Relaxed surfaces of Ag2ZnTiS4 (I-4)

Miller indices refer to the conventional cell with roughly a = 5.8 Å, c = 10.3 Å. A slab's termination, or an adsorbate's site, needn't be the most stable one. Unless it was free, the lattice is the bulk crystal's, which may come from another functional.

A (101) slab (6 Ag, 12 S, 3 Ti and 3 Zn atoms), relaxed in r2SCAN with the first 10 atoms held:
24
Lattice="5.7111 0 0 -2.8555 6.0626 0 0 0 28.9908" pbc="T T F"
S 1.406 5.307 11.565
Ag 2.856 3.373 12.388
S 1.219 1.527 13.045
Ag 0 5.731 13.647
S -1.406 3.765 14.453
Ti 0 2.028 14.907
S 4.493 0.202 15.526
Zn 2.856 4.386 16.166
S 1.406 2.617 16.603
Ag 2.856 0.683 17.426
S 0.87 4.192 7.801
Ag 2.666 5.619 8.329
Ag 2.525 2.926 9.176
S 1.587 0.599 9.467
Ti 0.009 4.763 9.826
S -1.146 2.924 10.518
Zn 0.012 0.994 11.196
S -1.618 4.889 18.027
Ag 0.137 3.251 18.837
S 4.409 1.175 19.381
Ti 2.864 5.392 19.932
Zn 2.52 1.569 20.571
S 1.665 3.648 20.746
S -1.423 5.937 21.523

A (112) slab (8 Ag, 16 S, 4 Ti and 4 Zn atoms), relaxed in r2SCAN with the first 12 atoms held:
32
Lattice="6.7014 0 0 0 8.0766 0 0 0 27.5451" pbc="T T F"
Ag 1.834 0 11.474
Ag 5.185 2.019 11.474
Ti 1.834 4.038 11.474
Zn 5.185 6.057 11.474
S 1.768 3.905 13.75
S 5.13 6.221 13.795
S 1.572 0.133 14.01
S 4.97 1.856 14.008
Ti 6.102 0 14.696
Zn 2.752 2.019 14.696
Ag 6.102 4.038 14.696
Ag 2.752 6.057 14.696
S 3.48 6.397 7.136
S 6.534 0.138 7.406
S 3.292 1.956 7.539
Ti 4.402 0.055 8.209
Ag 3.628 4.296 8.344
Zn 1.302 1.468 8.439
Ag 1.463 6.578 8.527
S 4.233 7.94 10.52
S 0.847 2.193 10.564
S 4.007 4.159 10.834
S 0.686 5.88 10.773
S 2.769 1.948 16.99
S 6.094 8.052 17.003
S 2.409 5.744 17.243
S 5.712 4.172 17.292
Ag 3.671 7.768 17.254
Zn 0.227 6.006 17.405
Ag 0.43 2.249 17.484
Ti 3.515 3.859 18.079
S 3.308 3.62 20.133

A (001) slab (12 Ag, 24 S, 6 Ti and 6 Zn atoms), relaxed in r2SCAN with the first 20 atoms held:
48
Lattice="5.7111 0 0 0 11.4221 0 0 0 30.7439" pbc="T T F"
Zn 2.856 0 12.698
Ag 0 2.856 12.698
Zn 2.856 5.711 12.698
Ag 0 8.567 12.698
S 1.637 1.449 14.053
S 4.074 4.262 14.053
S 1.637 7.16 14.053
S 4.074 9.973 14.053
Ag 0 0 15.372
Ti 2.856 2.856 15.372
Ag 0 5.711 15.372
Ti 2.856 8.567 15.372
S 4.262 1.637 16.691
S 1.449 4.074 16.691
S 4.262 7.348 16.691
S 1.449 9.785 16.691
Ag 2.856 0 18.046
Zn 0 2.856 18.046
Ag 2.856 5.711 18.046
Zn 0 8.567 18.046
S 4.713 10.134 8.347
S 1.037 6.916 8.459
S 1.008 1.544 8.725
S 4.511 4.236 8.726
Ag 2.771 11.348 9.01
Zn 5.085 8.185 9.292
Ag 2.838 2.872 9.923
Ti 0.002 5.501 9.949
Ti 5.691 0.071 9.974
Ag 2.287 8.185 10.156
S 4.315 6.999 11.224
S 1.398 10.217 11.321
S 4.277 1.235 11.365
S 1.457 4.436 11.398
S 1.209 1.394 19.327
S 4.367 4.238 19.426
S 4.537 10.043 19.432
S 1.239 7.068 19.534
Ag 2.897 2.455 20.794
Ti 5.673 5.543 20.772
Ti 0.088 0.033 20.868
Zn 2.736 5.882 20.958
Ag 5.418 8.532 21.392
Ag 3.085 10.866 21.432
S 1.398 4.319 21.916
S 4.54 1.296 22.186
S 4.355 6.565 22.317
S 1.077 10.224 22.485
